Relaxed crystal structures

SnS (R3m), relaxed in r2SCAN+rVV10:
{"group": "R3m", "cell": {"a": 4.07, "c": 10.263}, "sites": [["Sn", "3a", 0, 0, 0], ["S", "3a", 0, 0, 0.4769]]}

SnS (P213), relaxed in r2SCAN+rVV10:
{"group": "P2_13", "cell": {"a": 5.967}, "sites": [["Sn", "4a", -0.001, -0.001, -0.001], ["S", "4a", 0.5759, 0.5759, 0.5759]]}

SnS (P-43m), relaxed in r2SCAN+rVV10:
{"group": "P-43m", "cell": {"a": 5.886}, "sites": [["Sn", "4e", 0.2347, 0.2347, 0.2347], ["S", "4e", 0.7736, 0.7736, 0.7736]]}

SnS (P41212), relaxed in r2SCAN+rVV10:
{"group": "P4_12_12", "cell": {"a": 4.105, "c": 22.93}, "sites": [["Sn", "8b", 0.3256, 0.7935, 0.0634], ["S", "8b", 0.7623, 0.266, 0.0491]]}

Sn5S (Pmma), relaxed in r2SCAN+rVV10:
{"group": "Pmma", "cell": {"a": 4.67, "b": 12.831, "c": 6.803}, "sites": [["S", "2e", 0.25, 0, 0.1778], ["Sn", "4k", 0.25, 0.1541, 0.3835], ["Sn", "4k", 0.25, 0.3252, 0.1203], ["Sn", "2f", 0.25, 0.5, 0.3781]]}

SnS (P213), relaxed in r2SCAN+rVV10:
{"group": "P2_13", "cell": {"a": 8.55}, "sites": [["Sn", "12b", 0.285, 0.3845, 0.0103], ["S", "4a", 0.1474, 0.1474, 0.1474], ["S", "4a", 0.4929, 0.4929, 0.4929], ["S", "4a", 0.7641, 0.7641, 0.7641]]}

SnS (P213), relaxed in r2SCAN+rVV10:
{"group": "P2_13", "cell": {"a": 10.273}, "sites": [["Sn", "12b", 0.2897, 0.9656, 0.1786], ["Sn", "4a", 0.3955, 0.3955, 0.3955], ["Sn", "4a", 0.905, 0.905, 0.905], ["S", "12b", 0.2594, 0.7821, 0.9953], ["S", "4a", 0.0922, 0.0922, 0.0922], ["S", "4a", 0.644, 0.644, 0.644]]}

Sn4S5 (P213), relaxed in r2SCAN+rVV10:
{"group": "P2_13", "cell": {"a": 9.921}, "sites": [["Sn", "12b", 0.2907, 0.9513, 0.156], ["Sn", "4a", 0.8968, 0.8968, 0.8968], ["S", "12b", 0.236, 0.7525, 0.9976], ["S", "4a", 0.0381, 0.0381, 0.0381], ["S", "4a", 0.6467, 0.6467, 0.6467]]}
